Relaxed surfaces of PtGe2 (Pnnm)

Miller indices refer to the conventional cell with roughly a = 5.8 Å, b = 6.2 Å, c = 2.9 Å. A slab's termination, or an adsorbate's site, needn't be the most stable one. Unless it was free, the lattice is the bulk crystal's, which may come from another functional.

A (101) slab (16 Ge and 8 Pt atoms), relaxed in r2SCAN:
24
Lattice="6.2267 0 0 0 6.4794 0 0 0 23.0075" pbc="T T F"
Ge 3.933 2.144 7.316
Ge 5.407 5.383 7.316
Pt 6.177 1.196 7.674
Pt 3.163 4.436 7.674
Ge 2.271 0.289 7.771
Ge 0.842 3.529 7.771
Ge 5.426 0.347 9.858
Ge 3.914 3.586 9.858
Pt 0.007 2.715 10.21
Pt 3.106 5.954 10.21
Ge 2.313 1.808 10.546
Ge 0.8 5.047 10.546
Ge 5.426 1.721 12.462
Ge 3.914 4.961 12.462
Pt 3.121 0.814 12.797
Pt 6.219 4.054 12.797
Ge 2.313 3.182 13.15
Ge 0.801 6.422 13.15
Ge 3.956 0.001 15.236
Ge 5.384 3.24 15.236
Pt 3.064 2.333 15.334
Pt 0.05 5.573 15.334
Ge 0.82 1.386 15.692
Ge 2.293 4.625 15.692

A (101) slab with O added as an adsorbate (16 Ge, 1 O and 8 Pt atoms), relaxed in r2SCAN with the first 12 atoms held:
25
Lattice="6.2267 0 0 0 6.4794 0 0 0 23.0075" pbc="T T F"
Ge 3.933 2.144 6.066
Ge 5.407 5.383 6.066
Pt 6.177 1.196 6.424
Pt 3.163 4.436 6.424
Ge 2.271 0.289 6.521
Ge 0.842 3.529 6.521
Ge 5.426 0.347 8.608
Ge 3.914 3.586 8.608
Pt 0.007 2.715 8.96
Pt 3.106 5.954 8.96
Ge 2.313 1.808 9.296
Ge 0.8 5.047 9.296
Ge 5.448 1.717 11.166
Ge 3.913 5.002 11.227
Pt 3.127 0.854 11.536
Pt 6.209 4.074 11.618
Ge 2.318 3.222 11.917
Ge 0.839 6.444 11.932
Ge 3.808 1.354 13.966
Ge 0.535 2.722 14.048
Ge 5.119 4.542 14.043
Pt 6.046 0.362 14.163
Pt 2.87 3.594 14.314
Ge 1.878 5.743 14.74
O 2.944 0.529 15.359

A (101) slab with OH added as an adsorbate (16 Ge, 1 H, 1 O and 8 Pt atoms), relaxed in r2SCAN with the first 12 atoms held:
26
Lattice="6.2267 0 0 0 6.4794 0 0 0 23.0075" pbc="T T F"
Ge 3.933 2.144 6.066
Ge 5.407 5.383 6.066
Pt 6.177 1.196 6.424
Pt 3.163 4.436 6.424
Ge 2.271 0.289 6.521
Ge 0.842 3.529 6.521
Ge 5.426 0.347 8.608
Ge 3.914 3.586 8.608
Pt 0.007 2.715 8.96
Pt 3.106 5.954 8.96
Ge 2.313 1.808 9.296
Ge 0.8 5.047 9.296
Ge 5.42 1.741 11.212
Ge 3.89 4.948 11.188
Pt 6.201 4.065 11.53
Pt 3.119 0.815 11.587
Ge 2.269 3.184 11.963
Ge 0.789 6.445 11.956
Ge 5.543 4.092 13.948
Ge 4.076 0.987 14.018
Pt 3.161 3.301 14.242
Pt 0.111 0.031 14.297
Ge 2.43 5.666 14.265
Ge 0.936 2.352 14.891
O 0.784 2.401 16.686
H 1.541 2.01 17.135

A (101) slab with OH added as an adsorbate (16 Ge, 1 H, 1 O and 8 Pt atoms), relaxed in r2SCAN with the first 12 atoms held:
26
Lattice="6.2267 0 0 0 6.4794 0 0 0 23.0075" pbc="T T F"
Ge 3.933 2.144 6.066
Ge 5.407 5.383 6.066
Pt 6.177 1.196 6.424
Pt 3.163 4.436 6.424
Ge 2.271 0.289 6.521
Ge 0.842 3.529 6.521
Ge 5.426 0.347 8.608
Ge 3.914 3.586 8.608
Pt 0.007 2.715 8.96
Pt 3.106 5.954 8.96
Ge 2.313 1.808 9.296
Ge 0.8 5.047 9.296
Ge 5.452 1.734 11.159
Ge 3.907 4.998 11.226
Pt 3.118 0.855 11.524
Pt 6.206 4.094 11.646
Ge 2.302 3.225 11.909
Ge 0.824 6.469 11.933
Ge 3.915 1.367 13.854
Ge 5.175 4.48 14.07
Pt 6.077 0.322 14.241
Ge 0.599 2.674 14.174
Pt 2.922 3.527 14.324
Ge 1.881 5.65 14.691
O 2.958 0.393 15.624
H 3.745 6.416 15.96

A (101) slab (16 Ge and 8 Pt atoms), relaxed in r2SCAN with the first 12 atoms held:
24
Lattice="6.2267 0 0 0 6.4794 0 0 0 23.0075" pbc="T T F"
Ge 3.933 2.144 6.066
Ge 5.407 5.383 6.066
Pt 6.177 1.196 6.424
Pt 3.163 4.436 6.424
Ge 2.271 0.289 6.521
Ge 0.842 3.529 6.521
Ge 5.426 0.347 8.608
Ge 3.914 3.586 8.608
Pt 0.007 2.715 8.96
Pt 3.106 5.954 8.96
Ge 2.313 1.808 9.296
Ge 0.8 5.047 9.296
Ge 5.415 1.749 11.193
Ge 3.92 4.986 11.196
Pt 3.117 0.845 11.571
Pt 6.22 4.087 11.567
Ge 2.331 3.22 11.908
Ge 0.778 6.462 11.917
Ge 3.969 1.473 14.021
Ge 5.399 4.714 14.016
Pt 0.028 0.541 14.229
Ge 0.773 2.888 14.177
Pt 3.115 3.778 14.212
Ge 2.372 6.124 14.163
